Relaxed structures from a DFT study of these cases:
- Ge in place of one Mo atom in the top plane of the Mo(100) surface
- Ge in place of one Mo atom 1.4 Å below the Mo(100) surface
- Ge in place of one Mo atom 3.0 Å below the Mo(100) surface
- Ge in place of one Mo atom 4.6 Å below the Mo(100) surface

They can include metastable forms, forms that only their symmetry keeps from distorting, and reference structures, such as a clean host or a free molecule. Many lattices were held, and may come from another functional. Learned potentials proposed many of the starting structures, and made any amorphous part.

A slab (1 Ge and 55 Mo atoms), relaxed in rev-vdW-DF2 with the first 16 atoms held:
56
Lattice="8.9059 0 0 0 8.9059 0 0 0 22.9" pbc="T T F"
Mo 2.227 0 5.5
Mo 6.679 0 5.5
Mo 0 2.227 5.5
Mo 4.453 2.227 5.5
Mo 2.227 4.453 5.5
Mo 6.679 4.453 5.5
Mo 0 6.679 5.5
Mo 4.453 6.679 5.5
Mo 0 0 7.074
Mo 4.453 0 7.074
Mo 2.227 2.227 7.074
Mo 6.679 2.227 7.074
Mo 0 4.453 7.074
Mo 4.453 4.453 7.074
Mo 2.227 6.679 7.074
Mo 6.679 6.679 7.074
Mo 2.227 -0.001 8.616
Mo 6.679 -0.001 8.616
Mo 0 2.226 8.617
Mo 4.453 2.226 8.621
Mo 2.227 4.454 8.616
Mo 6.679 4.454 8.616
Mo 0 6.679 8.621
Mo 4.453 6.679 8.639
Mo 2.229 2.226 10.216
Mo 6.677 2.226 10.216
Mo 0 4.455 10.216
Mo 4.453 4.462 10.221
Mo 2.236 6.679 10.221
Mo 6.67 6.679 10.221
Mo 0 8.903 10.216
Mo 4.453 8.897 10.221
Mo 4.453 2.226 11.749
Mo 0 6.679 11.749
Mo 2.223 0.004 11.757
Mo 6.683 0.004 11.757
Mo 0 2.226 11.762
Mo 2.222 4.449 11.757
Mo 6.683 4.449 11.757
Mo 4.453 6.679 11.822
Mo 0 0.005 13.399
Mo 4.453 0.034 13.366
Mo 2.221 2.226 13.4
Mo 6.685 2.226 13.399
Mo 0 4.447 13.399
Mo 4.453 4.418 13.366
Mo 2.192 6.679 13.366
Mo 6.714 6.679 13.366
Mo 6.679 0 14.761
Mo -0.001 2.226 14.763
Mo 4.453 2.226 14.756
Mo 2.228 4.455 14.761
Mo 6.679 4.453 14.761
Mo -0.001 6.679 14.756
Mo 2.228 8.905 14.761
Ge 4.453 6.679 14.884

A slab (1 Ge and 55 Mo atoms), relaxed in rev-vdW-DF2 with the first 16 atoms held:
56
Lattice="8.9059 0 0 0 8.9059 0 0 0 22.9" pbc="T T F"
Mo 2.227 0 5.5
Mo 6.679 0 5.5
Mo 0 2.227 5.5
Mo 4.453 2.227 5.5
Mo 2.227 4.453 5.5
Mo 6.679 4.453 5.5
Mo 0 6.679 5.5
Mo 4.453 6.679 5.5
Mo 0 0 7.074
Mo 4.453 0 7.074
Mo 2.227 2.227 7.074
Mo 6.679 2.227 7.074
Mo 0 4.453 7.074
Mo 4.453 4.453 7.074
Mo 2.227 6.679 7.074
Mo 6.679 6.679 7.074
Mo 2.226 0.008 8.622
Mo 6.679 0.005 8.623
Mo 0.007 2.227 8.618
Mo 4.446 2.227 8.618
Mo 6.679 4.449 8.625
Mo 2.226 4.45 8.626
Mo 0.004 6.677 8.623
Mo 4.449 6.677 8.623
Mo 6.679 2.226 10.215
Mo 4.458 4.451 10.207
Mo 8.901 4.451 10.207
Mo 2.226 6.698 10.205
Mo 6.679 6.672 10.203
Mo 0 8.901 10.2
Mo 4.453 8.901 10.2
Mo 2.226 2.225 10.257
Mo 2.226 0.006 11.765
Mo 4.489 2.204 11.759
Mo 8.87 2.204 11.76
Mo 2.226 4.511 11.765
Mo 6.68 4.45 11.79
Mo 0.002 6.661 11.772
Mo 4.451 6.662 11.772
Mo 6.679 8.895 11.764
Mo 6.679 6.666 13.345
Mo 4.483 8.844 13.326
Mo 8.876 8.845 13.326
Mo 6.679 2.243 13.389
Ge 2.226 2.448 13.356
Mo 0.022 4.39 13.39
Mo 4.432 4.39 13.389
Mo 2.226 6.747 13.365
Mo 2.226 0.33 14.716
Mo 6.679 0.193 14.802
Mo 4.477 1.979 14.777
Mo 8.88 1.98 14.777
Mo 6.68 4.705 14.82
Mo 0.001 6.438 14.81
Mo 4.452 6.438 14.81
Mo 2.228 4.793 14.861

A slab (1 Ge and 55 Mo atoms), relaxed in rev-vdW-DF2 with the first 16 atoms held:
56
Lattice="8.9059 0 0 0 8.9059 0 0 0 22.9" pbc="T T F"
Mo 2.227 0 5.5
Mo 6.679 0 5.5
Mo 0 2.227 5.5
Mo 4.453 2.227 5.5
Mo 2.227 4.453 5.5
Mo 6.679 4.453 5.5
Mo 0 6.679 5.5
Mo 4.453 6.679 5.5
Mo 0 0 7.074
Mo 4.453 0 7.074
Mo 2.227 2.227 7.074
Mo 6.679 2.227 7.074
Mo 0 4.453 7.074
Mo 4.453 4.453 7.074
Mo 2.227 6.679 7.074
Mo 6.679 6.679 7.074
Mo 2.228 0 8.626
Mo 6.683 0 8.633
Mo -0.001 2.226 8.619
Mo 4.452 2.227 8.624
Mo 2.228 4.453 8.638
Mo 6.679 4.453 8.648
Mo -0.001 6.68 8.619
Mo 4.452 6.679 8.624
Mo 0.01 0 10.212
Mo 4.445 0 10.209
Mo 2.229 2.22 10.21
Mo 6.679 2.203 10.195
Mo 0.023 4.453 10.198
Mo 4.432 4.453 10.191
Mo 2.229 6.685 10.21
Mo 6.679 6.702 10.195
Ge 6.689 4.453 11.724
Mo 2.224 0 11.783
Mo 6.69 0 11.761
Mo 4.456 2.226 11.775
Mo 8.899 2.233 11.756
Mo 2.232 4.453 11.778
Mo 4.456 6.68 11.774
Mo 8.899 6.673 11.755
Mo 0.003 0 13.392
Mo 4.484 0.001 13.371
Mo 2.2 2.228 13.373
Mo 6.686 2.205 13.373
Mo 0.022 4.453 13.38
Mo 4.46 4.453 13.359
Mo 2.2 6.678 13.373
Mo 6.686 6.701 13.372
Mo 6.77 4.452 14.694
Mo 2.456 0.001 14.82
Mo 4.233 2.215 14.808
Mo 8.818 2.211 14.766
Mo 2.447 4.455 14.828
Mo 4.231 6.697 14.809
Mo 8.818 6.689 14.767
Mo 6.781 8.901 14.794

A slab (1 Ge and 55 Mo atoms), relaxed in rev-vdW-DF2 with the first 16 atoms held:
56
Lattice="8.9059 0 0 0 8.9059 0 0 0 22.9" pbc="T T F"
Mo 2.227 0 5.5
Mo 6.679 0 5.5
Mo 0 2.227 5.5
Mo 4.453 2.227 5.5
Mo 2.227 4.453 5.5
Mo 6.679 4.453 5.5
Mo 0 6.679 5.5
Mo 4.453 6.679 5.5
Mo 0 0 7.074
Mo 4.453 0 7.074
Mo 2.227 2.227 7.074
Mo 6.679 2.227 7.074
Mo 0 4.453 7.074
Mo 4.453 4.453 7.074
Mo 2.227 6.679 7.074
Mo 6.679 6.679 7.074
Mo 2.245 0 8.613
Mo 6.663 0 8.613
Mo 4.451 2.232 8.624
Mo 8.903 2.243 8.612
Mo 2.232 4.453 8.624
Mo 6.677 4.453 8.622
Mo 4.451 6.673 8.624
Mo 8.903 6.663 8.612
Ge 0.003 0 10.213
Mo 4.458 0 10.207
Mo 2.212 2.214 10.202
Mo 6.686 2.218 10.204
Mo 4.453 4.453 10.211
Mo 8.905 4.453 10.211
Mo 2.212 6.692 10.202
Mo 6.686 6.688 10.204
Mo 2.265 0.001 11.783
Mo 6.675 0 11.79
Mo 4.449 2.232 11.773
Mo 8.901 2.258 11.786
Mo 2.239 4.453 11.767
Mo 6.676 4.453 11.779
Mo 8.901 6.648 11.786
Mo 4.449 6.675 11.773
Mo 0.023 0 13.312
Mo 4.472 0.001 13.357
Mo 2.206 2.23 13.365
Mo 6.646 2.233 13.364
Mo 0.038 4.453 13.368
Mo 4.466 4.453 13.373
Mo 2.207 6.678 13.364
Mo 6.646 6.673 13.364
Mo 2.427 0.003 14.802
Mo 6.961 -0.001 14.81
Mo 4.24 2.199 14.799
Mo 8.671 2.196 14.806
Mo 2.422 4.455 14.793
Mo 6.919 4.453 14.809
Mo 4.24 6.708 14.798
Mo 8.671 6.707 14.806
